Relaxed structures from a DFT study of the reaction O-AlMe(OiPr)* + H → O-Al(OiPr)* + CH4 (ligand's removal by a hydrogen atom; following O-H* + AlMe2(OiPr) → O-AlMe(OiPr)* + CH4; the grafted Al is bonded to one O and one OH of the surface) on α-cristobalite SiO2(101) with 4.9 single silanols per nm²

They can include metastable forms and reference structures, such as a clean host or a free molecule. Learned potentials proposed many of the starting structures, and made any amorphous part.

A slab (AlC4H26O65Si32, net moment 1 μB), relaxed in r2SCAN+rVV10 with the first 40 atoms held:
128
Lattice="12.8567 0 0 -2.0524 12.6918 0 0 0 25" pbc="T T F"
H 7.08 2.814 6
H 3.353 5.987 6
H -0.375 9.16 6
H 8.755 12.333 6
H 1.73 0.184 6.474
H 10.859 3.357 6.474
H 7.132 6.53 6.474
H 3.405 9.703 6.474
O 5.86 1.102 7.332
O 2.133 4.275 7.332
O 11.262 7.448 7.332
O 7.535 10.621 7.332
Si 6.589 2.542 7.355
Si 2.862 5.715 7.355
Si -0.866 8.888 7.355
Si 8.264 12.061 7.355
Si 2.254 0.294 7.843
O 9.266 0.518 7.774
Si 11.383 3.467 7.843
O 5.539 3.691 7.774
Si 7.656 6.64 7.843
O 1.812 6.864 7.774
Si 3.929 9.813 7.843
O 10.942 10.037 7.774
O 0 2.816 7.898
O 9.129 5.989 7.898
O 5.402 9.162 7.898
O 1.675 12.335 7.898
Si 5.232 0.017 8.345
O 2.383 1.84 8.29
Si 1.505 3.19 8.345
O 11.512 5.013 8.29
Si 10.634 6.363 8.345
O 7.785 8.186 8.29
Si 6.907 9.536 8.345
O 4.058 11.358 8.29
O 7.806 2.577 8.414
O 4.078 5.75 8.414
O 0.351 8.923 8.414
O 9.48 12.096 8.414
Si 9.106 1.719 8.855
O 10.406 2.675 8.865
Si 5.378 4.894 8.855
O 6.68 5.85 8.862
Si 1.65 8.064 8.851
O 2.952 9.02 8.863
Si 10.782 11.236 8.855
O -0.777 12.197 8.862
O 5.218 0.675 9.817
O 1.516 3.835 9.821
O 10.643 7.001 9.826
O 6.936 10.191 9.818
O 1.46 7.463 10.336
O 8.927 1.146 10.362
O 5.199 4.344 10.363
O 10.606 10.651 10.351
O 5.45 8.534 11.209
Si 6.252 9.937 11.247
Si 4.518 0.471 11.256
O 0.029 2.211 11.254
Si 0.831 3.62 11.262
O 9.173 5.364 11.265
Si 9.966 6.778 11.268
O 1.678 11.754 11.256
O 3.554 1.708 11.61
O -0.179 4.845 11.57
O 8.954 7.997 11.589
O 5.223 11.146 11.574
Si 9.393 1.37 11.9
Si 5.643 4.573 11.905
Si 1.919 7.725 11.868
Si 11.073 10.884 11.889
O 3.39 7.118 12.145
O 10.857 0.777 12.195
O 7.108 3.957 12.186
O 2.048 9.298 12.171
O -0.323 10.277 12.182
O -1.682 12.459 12.219
O 5.73 0.482 12.345
O 9.467 2.933 12.277
O 5.774 6.143 12.277
Si 12.418 1.148 12.394
O 1.975 3.652 12.399
Si 8.658 4.325 12.406
O 11.12 6.807 12.401
Si 4.931 7.513 12.367
O 7.393 9.971 12.391
Si 1.232 10.68 12.409
Si -0.402 5.952 12.734
Si 8.729 9.117 12.74
Si 4.984 12.31 12.654
O 8.327 0.557 12.835
Si 3.304 2.807 12.791
O 4.571 3.821 12.845
O 0.861 6.958 12.825
O 9.991 10.12 12.827
O 5.163 8.259 13.807
O 1.597 11.281 13.831
O -0.164 1.796 13.86
O 8.912 4.992 13.871
O -0.746 5.22 14.148
O 4.562 11.523 14.088
H 0.755 1.763 14.169
O 2.967 2.127 14.205
H 9.826 4.959 14.186
H 6.054 8.171 14.174
O 8.37 8.4 14.158
H 4.948 10.638 14.209
H -0.29 4.397 14.354
H 8.784 7.552 14.351
H 3.65 1.546 14.663
H 7.022 1.948 14.811
Al 2.81 11.632 15.01
H 5.731 3.121 15.099
O 4.761 0.637 15.36
C 6.392 2.398 15.581
H 3.359 9.347 15.99
C 5.577 1.341 16.306
H 7.038 2.934 16.279
C 3.116 10.326 16.415
H 6.265 0.624 16.778
H 3.977 2.637 16.922
H 2.222 10.184 17.029
H 3.93 10.593 17.096
C 4.684 1.94 17.377
H 4.118 1.159 17.888
H 3.469 7.913 17.988
H 5.278 2.479 18.117

A slab (AlC4H26O65Si32, net moment 1 μB), relaxed in r2SCAN+rVV10 with the first 40 atoms held:
128
Lattice="12.8567 0 0 -2.0524 12.6918 0 0 0 25" pbc="T T F"
H 7.08 2.814 6
H 3.353 5.987 6
H -0.375 9.16 6
H 8.755 12.333 6
H 1.73 0.184 6.474
H 10.859 3.357 6.474
H 7.132 6.53 6.474
H 3.405 9.703 6.474
O 5.86 1.102 7.332
O 2.133 4.275 7.332
O 11.262 7.448 7.332
O 7.535 10.621 7.332
Si 6.589 2.542 7.355
Si 2.862 5.715 7.355
Si -0.866 8.888 7.355
Si 8.264 12.061 7.355
Si 2.254 0.294 7.843
O 9.266 0.518 7.774
Si 11.383 3.467 7.843
O 5.539 3.691 7.774
Si 7.656 6.64 7.843
O 1.812 6.864 7.774
Si 3.929 9.813 7.843
O 10.942 10.037 7.774
O 0 2.816 7.898
O 9.129 5.989 7.898
O 5.402 9.162 7.898
O 1.675 12.335 7.898
Si 5.232 0.017 8.345
O 2.383 1.84 8.29
Si 1.505 3.19 8.345
O 11.512 5.013 8.29
Si 10.634 6.363 8.345
O 7.785 8.186 8.29
Si 6.907 9.536 8.345
O 4.058 11.358 8.29
O 7.806 2.577 8.414
O 4.078 5.75 8.414
O 0.351 8.923 8.414
O 9.48 12.096 8.414
Si 9.106 1.719 8.856
O 10.406 2.675 8.865
Si 5.378 4.894 8.855
O 6.68 5.85 8.862
Si 1.65 8.063 8.851
O 2.952 9.02 8.863
Si 10.782 11.236 8.855
O -0.777 12.197 8.862
O 5.216 0.676 9.817
O 1.516 3.833 9.822
O 10.643 7.001 9.826
O 6.937 10.191 9.818
O 1.46 7.463 10.336
O 8.926 1.146 10.363
O 5.199 4.343 10.362
O 10.606 10.65 10.351
O 5.451 8.535 11.209
Si 6.254 9.937 11.247
Si 4.518 0.471 11.257
O 0.028 2.21 11.255
Si 0.831 3.619 11.263
O 9.175 5.363 11.264
Si 9.967 6.778 11.268
O 1.679 11.753 11.257
O 3.554 1.707 11.614
O -0.178 4.844 11.571
O 8.954 7.996 11.589
O 5.225 11.146 11.573
Si 9.392 1.369 11.901
Si 5.644 4.572 11.904
Si 1.919 7.725 11.868
Si 11.074 10.882 11.889
O 3.391 7.117 12.144
O 10.856 0.776 12.194
O 7.109 3.956 12.184
O 2.049 9.297 12.172
O -0.323 10.276 12.181
O -1.682 12.457 12.22
O 5.732 0.481 12.344
O 9.468 2.932 12.278
O 5.777 6.143 12.276
Si 12.417 1.146 12.394
O 1.974 3.65 12.401
Si 8.659 4.324 12.405
O 11.121 6.807 12.4
Si 4.932 7.512 12.365
O 7.394 9.971 12.392
Si 1.232 10.679 12.409
Si -0.401 5.952 12.734
Si 8.729 9.116 12.74
Si 4.984 12.308 12.655
O 8.326 0.557 12.838
Si 3.305 2.808 12.793
O 4.571 3.823 12.844
O 0.863 6.957 12.825
O 9.992 10.118 12.828
O 5.164 8.258 13.805
O 1.596 11.279 13.832
O -0.167 1.793 13.861
O 8.911 4.993 13.869
O -0.746 5.222 14.149
O 4.562 11.517 14.087
H 0.751 1.76 14.173
O 2.972 2.131 14.21
H 9.825 4.959 14.187
H 6.057 8.171 14.17
O 8.37 8.398 14.158
H 4.946 10.631 14.204
H -0.286 4.402 14.357
H 8.783 7.55 14.35
H 3.662 1.557 14.667
H 6.874 2.144 14.696
Al 2.81 11.634 15.008
H 5.58 3.216 15.244
O 4.782 0.645 15.343
C 6.321 2.484 15.574
H 3.37 9.361 16.041
H 7.021 2.982 16.247
C 5.638 1.322 16.272
C 3.106 10.349 16.433
H 6.409 0.615 16.616
H 2.201 10.213 17.032
H 4.034 2.457 17.143
H 3.902 10.645 17.124
C 4.818 1.77 17.468
H 4.347 0.914 17.954
H 5.445 2.282 18.2
H 3.425 8.343 18.49

A slab (AlC3H22O65Si32, net moment 1 μB), relaxed in r2SCAN+rVV10 with the first 40 atoms held:
123
Lattice="12.8567 0 0 -2.0524 12.6918 0 0 0 25" pbc="T T F"
H 7.08 2.814 6
H 3.353 5.987 6
H -0.375 9.16 6
H 8.755 12.333 6
H 1.73 0.184 6.474
H 10.859 3.357 6.474
H 7.132 6.53 6.474
H 3.405 9.703 6.474
O 5.86 1.102 7.332
O 2.133 4.275 7.332
O 11.262 7.448 7.332
O 7.535 10.621 7.332
Si 6.589 2.542 7.355
Si 2.862 5.715 7.355
Si -0.866 8.888 7.355
Si 8.264 12.061 7.355
Si 2.254 0.294 7.843
O 9.266 0.518 7.774
Si 11.383 3.467 7.843
O 5.539 3.691 7.774
Si 7.656 6.64 7.843
O 1.812 6.864 7.774
Si 3.929 9.813 7.843
O 10.942 10.037 7.774
O 0 2.816 7.898
O 9.129 5.989 7.898
O 5.402 9.162 7.898
O 1.675 12.335 7.898
Si 5.232 0.017 8.345
O 2.383 1.84 8.29
Si 1.505 3.19 8.345
O 11.512 5.013 8.29
Si 10.634 6.363 8.345
O 7.785 8.186 8.29
Si 6.907 9.536 8.345
O 4.058 11.358 8.29
O 7.806 2.577 8.414
O 4.078 5.75 8.414
O 0.351 8.923 8.414
O 9.48 12.096 8.414
Si 5.384 4.897 8.838
Si 9.101 1.717 8.853
O 10.408 2.67 8.862
O 6.68 5.853 8.863
Si 1.649 8.067 8.859
O 2.953 9.017 8.862
Si 10.777 11.238 8.857
O -0.778 12.197 8.862
O 5.336 0.621 9.837
O 10.656 7.02 9.816
O 6.882 10.19 9.818
O 1.516 3.755 9.867
O 8.864 1.159 10.343
O 5.213 4.3 10.325
O 1.448 7.505 10.361
O 10.576 10.686 10.363
O 1.617 11.701 11.122
Si 4.55 0.357 11.203
O 9.167 5.387 11.219
Si 9.961 6.798 11.249
O -0.074 2.203 11.32
Si 0.826 3.546 11.309
O 5.342 8.674 11.308
Si 6.175 10.068 11.269
O 3.617 1.67 11.438
O -0.094 4.825 11.64
O 8.947 8.008 11.571
O 5.226 11.343 11.551
Si 5.671 4.626 11.84
Si 9.264 1.392 11.892
Si 1.895 7.761 11.903
Si 11.007 10.894 11.914
O 5.758 6.201 12.119
O 10.708 0.7 12.153
O 9.491 2.966 12.213
O 7.115 4.007 12.187
O 3.355 7.133 12.175
O -0.378 10.31 12.181
O 1.988 9.328 12.254
O -1.8 12.463 12.315
Si 12.242 1.125 12.404
Si 8.679 4.349 12.37
O 11.119 6.786 12.38
Si 4.898 7.551 12.389
O 7.373 10.012 12.364
Si 1.176 10.722 12.371
O 5.519 0.293 12.519
O 1.98 3.437 12.468
Si 3.427 2.751 12.604
Si 8.667 9.122 12.719
O 4.566 3.868 12.764
Si -0.402 5.959 12.757
O 9.95 10.101 12.847
O 8.133 0.779 12.857
O 0.837 6.984 12.858
Si 4.979 12.245 12.967
O 1.5 11.49 13.73
O 12.453 1.867 13.85
O 8.945 5.028 13.83
O 5.127 8.064 13.906
O 3.551 1.779 13.965
H 9.867 5.031 14.127
O 8.301 8.376 14.122
O -0.761 5.223 14.17
H 6.035 8.264 14.168
H -0.405 4.336 14.297
H 8.634 7.481 14.25
Al 4.446 0.117 14.405
H 12.279 1.341 14.633
O 4.194 12.675 14.659
H 3.299 2.044 14.868
H 4.597 12.278 15.435
O 3.894 0.505 16.008
H 2.346 10.578 16.416
H 0.737 10.981 17.013
C 1.804 11.102 17.208
C 2.157 12.583 17.237
H 3.243 12.681 17.424
H 2.401 0.537 18.198
H 2.046 10.621 18.158
C 3.48 0.622 18.35
H 3.747 1.679 18.348
H 3.727 0.203 19.327

A slab (AlC3H22O65Si32, net moment 1 μB), relaxed in r2SCAN+rVV10 with the first 40 atoms held:
123
Lattice="12.8567 0 0 -2.0524 12.6918 0 0 0 25" pbc="T T F"
H 7.08 2.814 6
H 3.353 5.987 6
H -0.375 9.16 6
H 8.755 12.333 6
H 1.73 0.184 6.474
H 10.859 3.357 6.474
H 7.132 6.53 6.474
H 3.405 9.703 6.474
O 5.86 1.102 7.332
O 2.133 4.275 7.332
O 11.262 7.448 7.332
O 7.535 10.621 7.332
Si 6.589 2.542 7.355
Si 2.862 5.715 7.355
Si -0.866 8.888 7.355
Si 8.264 12.061 7.355
Si 2.254 0.294 7.843
O 9.266 0.518 7.774
Si 11.383 3.467 7.843
O 5.539 3.691 7.774
Si 7.656 6.64 7.843
O 1.812 6.864 7.774
Si 3.929 9.813 7.843
O 10.942 10.037 7.774
O 0 2.816 7.898
O 9.129 5.989 7.898
O 5.402 9.162 7.898
O 1.675 12.335 7.898
Si 5.232 0.017 8.345
O 2.383 1.84 8.29
Si 1.505 3.19 8.345
O 11.512 5.013 8.29
Si 10.634 6.363 8.345
O 7.785 8.186 8.29
Si 6.907 9.536 8.345
O 4.058 11.358 8.29
O 7.806 2.577 8.414
O 4.078 5.75 8.414
O 0.351 8.923 8.414
O 9.48 12.096 8.414
Si 5.383 4.897 8.837
Si 9.101 1.717 8.853
O 10.408 2.67 8.862
O 6.68 5.853 8.863
Si 1.649 8.067 8.859
O 2.953 9.017 8.862
Si 10.777 11.238 8.857
O -0.778 12.197 8.862
O 5.331 0.627 9.833
O 10.66 7.021 9.816
O 6.882 10.189 9.82
O 1.518 3.752 9.869
O 8.866 1.16 10.345
O 5.213 4.298 10.324
O 1.449 7.506 10.362
O 10.575 10.687 10.364
O 1.615 11.7 11.116
Si 4.548 0.357 11.199
O 9.169 5.387 11.214
Si 9.965 6.797 11.247
O -0.071 2.2 11.324
Si 0.83 3.543 11.312
O 5.342 8.68 11.316
Si 6.182 10.072 11.275
O 3.612 1.668 11.442
O -0.09 4.822 11.642
O 8.95 8.006 11.569
O 5.243 11.351 11.566
Si 5.672 4.625 11.838
Si 9.264 1.396 11.893
Si 1.897 7.762 11.904
Si 11.008 10.893 11.914
O 5.759 6.201 12.114
O 10.705 0.699 12.16
O 9.497 2.971 12.211
O 7.117 4.007 12.184
O 3.356 7.134 12.176
O -0.376 10.31 12.18
O 1.99 9.329 12.256
O -1.803 12.461 12.319
Si 12.24 1.124 12.406
Si 8.68 4.351 12.367
O 11.122 6.783 12.379
Si 4.9 7.551 12.391
O 7.381 10.009 12.367
Si 1.177 10.724 12.367
O 5.52 0.294 12.504
O 1.981 3.433 12.473
Si 3.43 2.749 12.608
Si 8.674 9.117 12.721
O 4.569 3.866 12.763
Si -0.399 5.958 12.757
O 8.128 0.796 12.861
O 0.839 6.985 12.859
O 9.957 10.095 12.85
Si 4.968 12.267 12.968
O 1.499 11.494 13.725
O 8.944 5.033 13.826
O 12.451 1.867 13.853
O 5.13 8.054 13.911
O 3.556 1.786 13.978
H 9.865 5.034 14.125
O 8.311 8.367 14.122
O -0.756 5.223 14.172
H 8.63 7.465 14.239
H 6.036 8.263 14.171
H -0.405 4.334 14.295
Al 4.411 0.117 14.447
H 12.241 1.351 14.634
O 6.212 0.052 14.67
H 3.239 2.039 14.863
H 4.569 12.409 15.472
O 3.799 0.479 16.03
H 1.014 10.63 16.414
H 2.775 10.691 16.538
C 1.84 10.968 17.039
C 1.771 12.473 17.256
H 5.935 0.023 17.673
H 2.883 0.008 17.778
H 1.804 10.433 17.99
C 4.971 0.28 18.123
H 4.926 1.365 18.227
H 2.885 12.522 19.117

A slab (AlC3H22O65Si32, net moment 1 μB), relaxed in r2SCAN+rVV10 with the first 40 atoms held:
123
Lattice="12.8567 0 0 -2.0524 12.6918 0 0 0 25" pbc="T T F"
H 7.08 2.814 6
H 3.353 5.987 6
H -0.375 9.16 6
H 8.755 12.333 6
H 1.73 0.184 6.474
H 10.859 3.357 6.474
H 7.132 6.53 6.474
H 3.405 9.703 6.474
O 5.86 1.102 7.332
O 2.133 4.275 7.332
O 11.262 7.448 7.332
O 7.535 10.621 7.332
Si 6.589 2.542 7.355
Si 2.862 5.715 7.355
Si -0.866 8.888 7.355
Si 8.264 12.061 7.355
Si 2.254 0.294 7.843
O 9.266 0.518 7.774
Si 11.383 3.467 7.843
O 5.539 3.691 7.774
Si 7.656 6.64 7.843
O 1.812 6.864 7.774
Si 3.929 9.813 7.843
O 10.942 10.037 7.774
O 0 2.816 7.898
O 9.129 5.989 7.898
O 5.402 9.162 7.898
O 1.675 12.335 7.898
Si 5.232 0.017 8.345
O 2.383 1.84 8.29
Si 1.505 3.19 8.345
O 11.512 5.013 8.29
Si 10.634 6.363 8.345
O 7.785 8.186 8.29
Si 6.907 9.536 8.345
O 4.058 11.358 8.29
O 7.806 2.577 8.414
O 4.078 5.75 8.414
O 0.351 8.923 8.414
O 9.48 12.096 8.414
Si 1.645 8.063 8.846
Si 9.107 1.72 8.856
O 10.408 2.675 8.865
Si 5.377 4.895 8.856
O 6.681 5.848 8.864
O 2.954 9.013 8.866
Si 10.784 11.238 8.854
O -0.776 12.198 8.861
O 5.231 0.669 9.821
O 1.536 3.838 9.818
O 10.645 7 9.826
O 6.948 10.154 9.836
O 1.397 7.459 10.321
O 8.928 1.156 10.367
O 5.185 4.357 10.368
O 10.622 10.659 10.352
O 0.07 2.171 11.216
O 1.76 11.68 11.247
Si 4.558 0.42 11.265
Si 0.857 3.587 11.254
O 9.201 5.339 11.26
Si 9.989 6.758 11.276
O 5.488 8.501 11.271
Si 6.31 9.895 11.288
O 3.563 1.625 11.643
O -0.17 4.789 11.578
O 8.975 7.966 11.622
O 5.281 11.107 11.611
Si 1.906 7.662 11.84
Si 9.416 1.367 11.9
Si 5.642 4.544 11.911
Si -1.747 10.88 11.885
O 3.377 7.006 11.998
O 7.117 3.936 12.142
O 10.885 0.77 12.161
O 2.07 9.221 12.199
O -0.284 10.262 12.153
O -1.639 12.452 12.237
O 5.774 0.444 12.349
O 9.483 2.925 12.304
Si 12.445 1.135 12.372
O 2.003 3.606 12.389
Si 8.661 4.313 12.397
O 5.747 6.101 12.356
O 11.155 6.769 12.394
Si 4.88 7.462 12.35
O 7.445 9.913 12.431
Si 1.276 10.622 12.399
Si -0.389 5.894 12.744
Si 5.034 12.284 12.672
O 8.368 0.545 12.845
Si 3.318 2.751 12.797
O 4.595 3.751 12.846
O 0.887 6.888 12.831
Si 8.804 9.086 12.789
O 10.034 10.129 12.825
O -0.158 1.824 13.827
O 4.98 8.269 13.773
O 1.638 11.24 13.821
O 8.845 5.003 13.862
O 4.625 11.512 14.122
H 0.75 1.772 14.163
O 2.969 2.1 14.224
H 9.75 5.041 14.201
O -0.722 5.154 14.154
O 8.681 8.396 14.244
H 5.035 10.638 14.241
H -0.381 4.261 14.276
H 8.469 7.458 14.277
H 4.666 7.827 14.565
H 3.641 1.512 14.68
H 7.047 1.897 14.828
Al 2.834 11.59 15.016
H 5.753 3.072 15.09
O 4.777 0.594 15.378
C 6.41 2.355 15.586
C 5.59 1.31 16.321
H 7.052 2.9 16.282
H 6.273 0.597 16.805
H 3.992 2.621 16.913
C 4.691 1.923 17.378
H 4.117 1.15 17.889
H 5.28 2.467 18.119
